Relaxed crystal structures

GeO2 (I4/m), relaxed in r2SCAN:
{"group": "I4/m", "cell": {"a": 22.25, "c": 2.868}, "sites": [["Ge", "8h", 0.0764, 0.1511, 0], ["Ge", "8h", 0.2142, 0.2941, 0], ["Ge", "8h", 0.3531, 0.4373, 0], ["Ge", "8h", 0.9335, 0.2875, 0], ["Ge", "8h", 0.0717, 0.4311, 0], ["Ge", "8h", 0.2094, 0.5739, 0], ["O", "8h", 0.0914, 0.0656, 0], ["O", "8h", 0.2306, 0.2082, 0], ["O", "8h", 0.3686, 0.3512, 0], ["O", "8h", 0.074, 0.2357, 0], ["O", "8h", 0.2124, 0.3787, 0], ["O", "8h", 0.3527, 0.5212, 0], ["O", "8h", 0.9334, 0.2023, 0], ["O", "8h", 0.0729, 0.3448, 0], ["O", "8h", 0.2112, 0.4878, 0], ["O", "8h", 0.9319, 0.3739, 0], ["O", "8h", 0.07, 0.5171, 0], ["O", "8h", 0.2098, 0.6591, 0]]}

GeO2 (I4/m), relaxed in HSE06:
{"group": "I4/m", "cell": {"a": 22.243, "c": 2.861}, "sites": [["Ge", "8h", 0.0762, 0.151, 0], ["Ge", "8h", 0.2141, 0.294, 0], ["Ge", "8h", 0.3532, 0.4373, 0], ["Ge", "8h", 0.9334, 0.2875, 0], ["Ge", "8h", 0.0716, 0.431, 0], ["Ge", "8h", 0.2095, 0.5739, 0], ["O", "8h", 0.0916, 0.0657, 0], ["O", "8h", 0.231, 0.2085, 0], ["O", "8h", 0.3691, 0.3515, 0], ["O", "8h", 0.0739, 0.2357, 0], ["O", "8h", 0.2124, 0.3787, 0], ["O", "8h", 0.3528, 0.5211, 0], ["O", "8h", 0.9334, 0.2021, 0], ["O", "8h", 0.0728, 0.3446, 0], ["O", "8h", 0.2112, 0.4876, 0], ["O", "8h", 0.9318, 0.374, 0], ["O", "8h", 0.07, 0.5172, 0], ["O", "8h", 0.2098, 0.659, 0]]}

GeO2 (C2/m), relaxed in r2SCAN:
{"group": "C2/m", "cell": {"a": 29.806, "b": 2.91, "c": 6.18, "beta": 99.1}, "sites": [["Ge", "2a", 0, 0, 0], ["Ge", "2d", 0, 0.5, 0.5], ["Ge", "4i", 0.604, 0, 0.0724], ["Ge", "4i", 0.1068, 0, 0.5759], ["Ge", "4i", 0.1929, 0, 0.3605], ["O", "4i", 0.5018, 0, 0.1948], ["O", "4i", 0.0642, 0, 0.0331], ["O", "4i", 0.0412, 0, 0.5389], ["O", "4i", 0.6015, 0, 0.3736], ["O", "4i", 0.6081, 0, 0.7742], ["O", "4i", 0.1475, 0, 0.1216], ["O", "4i", 0.1687, 0, 0.5946], ["O", "4i", 0.2765, 0, 0.6774]]}

GeO2 (Pm), relaxed in r2SCAN:
{"group": "Pm", "cell": {"a": 6.237, "b": 2.866, "c": 15.595, "beta": 92.06}, "sites": [["Ge", "1a", 0.4996, 0, 0.9947], ["Ge", "1b", 0.0009, 0.5, 0.0156], ["Ge", "1a", 0.0137, 0, 0.2104], ["Ge", "1b", 0.5137, 0.5, 0.2024], ["Ge", "1b", 0.0265, 0.5, 0.408], ["Ge", "1a", 0.5275, 0, 0.4061], ["Ge", "1a", 0.0374, 0, 0.605], ["Ge", "1b", 0.5373, 0.5, 0.6103], ["Ge", "1b", 0.2722, 0.5, 0.775], ["O", "1a", 0.1881, 0, 0.0038], ["O", "1a", 0.8153, 0, 0.9927], ["O", "1b", 0.4871, 0.5, 0.9233], ["O", "1b", 0.5149, 0.5, 0.0801], ["O", "1b", 1.0005, 0.5, 0.1305], ["O", "1a", 0.3168, 0, 0.2016], ["O", "1a", 0.7095, 0, 0.2067], ["O", "1b", 0.0249, 0.5, 0.2846], ["O", "1b", 0.5159, 0.5, 0.3265], ["O", "1a", 0.2204, 0, 0.4081], ["O", "1a", 0.8337, 0, 0.4023], ["O", "1b", 0.0206, 0.5, 0.5281], ["O", "1b", 0.5415, 0.5, 0.4833], ["O", "1a", 0.3411, 0, 0.5974], ["O", "1a", 0.7352, 0, 0.6121], ["O", "1b", 0.0638, 0.5, 0.6844], ["O", "1b", 0.5159, 0.5, 0.7277], ["O", "1a", 0.1822, 0, 0.8255]]}

GeO2 (Cm), relaxed in r2SCAN:
{"group": "Cm", "cell": {"a": 80.177, "b": 2.87, "c": 6.238, "beta": 91.21}, "sites": [["Ge", "2a", 0, 0, 0], ["Ge", "2a", 0.4988, 0, 0.5007], ["Ge", "2a", 0.0315, 0, 0.2882], ["Ge", "2a", 0.0694, 0, 0.873], ["Ge", "2a", 0.5728, 0, 0.3753], ["Ge", "2a", 0.111, 0, 0.3852], ["Ge", "2a", 0.6095, 0, 0.8847], ["Ge", "2a", 0.1489, 0, 0.8957], ["Ge", "2a", 0.6495, 0, 0.3958], ["Ge", "2a", 0.1883, 0, 0.4064], ["Ge", "2a", 0.6879, 0, 0.9063], ["Ge", "2a", 0.227, 0, 0.9169], ["Ge", "2a", 0.7271, 0, 0.4169], ["Ge", "2a", 0.266, 0, 0.4275], ["Ge", "2a", 0.7659, 0, 0.9275], ["Ge", "2a", 0.3049, 0, 0.938], ["Ge", "2a", 0.8048, 0, 0.438], ["Ge", "2a", 0.3437, 0, 0.4486], ["Ge", "2a", 0.8438, 0, 0.9487], ["Ge", "2a", 0.3827, 0, 0.9594], ["Ge", "2a", 0.8826, 0, 0.4595], ["Ge", "2a", 0.4215, 0, 0.4705], ["Ge", "2a", 0.9217, 0, 0.9709], ["Ge", "2a", 0.4608, 0, 0.983], ["Ge", "2a", 0.9602, 0, 0.484], ["O", "2a", 0.4979, 0, 0.1972], ["O", "2a", 0.5005, 0, 0.8024], ["O", "2a", 0.015, 0, 0.4878], ["O", "2a", 0.0227, 0, 0.0371], ["O", "2a", 0.5432, 0, 0.3553], ["O", "2a", 0.5559, 0, 0.873], ["O", "2a", 0.0702, 0, 0.1873], ["O", "2a", 0.0701, 0, 0.5611], ["O", "2a", 0.5863, 0, 0.8773], ["O", "2a", 0.5956, 0, 0.3816], ["O", "2a", 0.1103, 0, 0.0811], ["O", "2a", 0.1104, 0, 0.689], ["O", "2a", 0.6257, 0, 0.389], ["O", "2a", 0.6339, 0, 0.8918], ["O", "2a", 0.1494, 0, 0.2022], ["O", "2a", 0.1494, 0, 0.5893], ["O", "2a", 0.6642, 0, 0.8997], ["O", "2a", 0.6732, 0, 0.4024], ["O", "2a", 0.1882, 0, 0.1005], ["O", "2a", 0.1882, 0, 0.7123], ["O", "2a", 0.7034, 0, 0.4105], ["O", "2a", 0.712, 0, 0.9129], ["O", "2a", 0.2272, 0, 0.223], ["O", "2a", 0.2272, 0, 0.6109], ["O", "2a", 0.7422, 0, 0.921], ["O", "2a", 0.751, 0, 0.4234], ["O", "2a", 0.2661, 0, 0.1215], ["O", "2a", 0.2661, 0, 0.7335], ["O", "2a", 0.7811, 0, 0.4316], ["O", "2a", 0.7898, 0, 0.934], ["O", "2a", 0.305, 0, 0.2441], ["O", "2a", 0.305, 0, 0.632], ["O", "2a", 0.82, 0, 0.9421], ["O", "2a", 0.8287, 0, 0.4446], ["O", "2a", 0.3439, 0, 0.1427], ["O", "2a", 0.3439, 0, 0.7547], ["O", "2a", 0.8589, 0, 0.4526], ["O", "2a", 0.8677, 0, 0.9556], ["O", "2a", 0.3828, 0, 0.2655], ["O", "2a", 0.3827, 0, 0.6534], ["O", "2a", 0.8979, 0, 0.9629], ["O", "2a", 0.9065, 0, 0.4673], ["O", "2a", 0.4216, 0, 0.1647], ["O", "2a", 0.4219, 0, 0.7766], ["O", "2a", 0.9366, 0, 0.4727], ["O", "2a", 0.9456, 0, 0.9817], ["O", "2a", 0.4601, 0, 0.6768], ["O", "2a", 0.461, 0, 0.2902], ["O", "2a", 0.9759, 0, 0.9809], ["O", "2a", 0.9842, 0, 0.5052]]}
